Relaxed point defects in YLiTe2 (P-3m1)

Each is one defect in a periodic cell, named by the atoms that it adds and removes. Nearby atoms may have rearranged, and its site needn't be the most stable one. Unless it was free, the lattice is the bulk crystal's, which may come from another functional.

One interstitial H atom (HLi12Te24Y12, charge +1), loosely relaxed in r2SCAN+rVV10:
49
Lattice="8.565 0 -7.1213 -4.2825 7.4175 -7.1213 4.2825 7.4175 7.1213" pbc="T T T"
Li 0.021 7.416 -10.669
Li 4.401 7.243 -10.571
Te 4.248 4.951 -8.94
Te 2.165 8.668 -8.948
Te 6.428 8.659 -8.933
Y 6.351 3.762 -7.151
Y 2.124 3.706 -7.094
Y 0.028 7.426 -7.117
Y 4.28 7.439 -7.09
Y 8.571 7.412 -7.102
Y 2.175 11.138 -7.107
Y 6.443 11.124 -7.101
Te 4.296 2.479 -5.278
Te -2.135 6.209 -5.293
Te 2.147 6.191 -5.273
Te 6.424 6.19 -5.277
Te 0.015 9.893 -5.292
Te 4.314 9.918 -5.268
Te 8.581 9.893 -5.27
Te 6.474 13.65 -5.276
H 7.8 1 -5.176
Te 8.523 2.615 -5.193
Li -2.132 3.71 -3.557
Li 2.132 3.731 -3.57
Li 2.18 11.117 -3.553
Li 6.319 3.778 -3.518
Li 0.024 7.42 -3.543
Li 8.55 7.429 -3.542
Li 4.277 7.45 -3.536
Li -1.98 11.111 -3.485
Li 6.424 11.085 -3.521
Te 2.154 1.244 -1.831
Te 0 4.93 -1.803
Te 4.298 4.964 -1.829
Te 8.597 4.962 -1.806
Te 6.42 8.65 -1.805
Te 2.147 8.653 -1.805
Te 10.732 8.673 -1.796
Te 0.031 12.347 -1.827
Te 4.286 12.365 -1.813
Y 2.221 3.716 -0.056
Y 0.045 14.78 -0.077
Y 4.287 7.417 0.028
Y 8.568 7.435 0.011
Y 2.164 11.109 0.025
Te 2.117 6.111 1.849
Te 6.443 6.188 1.85
Te 4.284 9.877 1.864
Li 4.287 7.407 3.55
